Relaxed crystal structures

CsAuS (Pmma), relaxed in r2SCAN+rVV10:
{"group": "Pmma", "cell": {"a": 6.005, "b": 4.834, "c": 6.712}, "sites": [["Cs", "2f", 0.25, 0.5, 0.677], ["Au", "2a", 0, 0, 0], ["S", "2e", 0.25, 0, 0.266]]}

Cs2LiAuS2 (Cccm), relaxed in r2SCAN+rVV10:
{"group": "Cccm", "cell": {"a": 14.501, "b": 7.278, "c": 6.683}, "sites": [["Cs", "8l", 0.1266, 0.6742, 0], ["Li", "4a", 0, 0, 0.25], ["Au", "4e", 0.25, 0.25, 0], ["S", "8l", 0.094, 0.1789, 0]]}

Cs3Li2Au3S4 (P2/m), relaxed in r2SCAN+rVV10:
{"group": "P2/m", "cell": {"a": 7.716, "b": 6.822, "c": 7.075, "beta": 114.07}, "sites": [["Cs", "1d", 0.5, 0, 0], ["Cs", "2n", 0.2425, 0.5, 0.4651], ["Li", "2i", 0, 0.2462, 0], ["Au", "1c", 0, 0, 0.5], ["Au", "1g", 0.5, 0, 0.5], ["Au", "1e", 0.5, 0.5, 0], ["S", "2m", 0.1738, 0, 0.2976], ["S", "2n", 0.1853, 0.5, 0.9344]]}

Cs3Na2Au3S4 (P2/m), relaxed in r2SCAN+rVV10:
{"group": "P2/m", "cell": {"a": 7.82, "b": 7.102, "c": 7.09, "beta": 108.89}, "sites": [["Cs", "1d", 0.5, 0, 0], ["Cs", "2n", 0.241, 0.5, 0.4338], ["Na", "2i", 0, 0.2368, 0], ["Au", "1c", 0, 0, 0.5], ["Au", "1g", 0.5, 0, 0.5], ["Au", "1e", 0.5, 0.5, 0], ["S", "2m", 0.1957, 0, 0.3142], ["S", "2n", 0.1918, 0.5, 0.8867]]}

Cs3Li2Au3Se4 (P2/m), relaxed in r2SCAN+rVV10:
{"group": "P2/m", "cell": {"a": 8.095, "b": 7.001, "c": 7.294, "beta": 114.43}, "sites": [["Cs", "1d", 0.5, 0, 0], ["Cs", "2n", 0.2483, 0.5, 0.4696], ["Li", "2i", 0, 0.2453, 0], ["Au", "1c", 0, 0, 0.5], ["Au", "1g", 0.5, 0, 0.5], ["Au", "1e", 0.5, 0.5, 0], ["Se", "2m", 0.1735, 0, 0.2949], ["Se", "2n", 0.1838, 0.5, 0.9289]]}
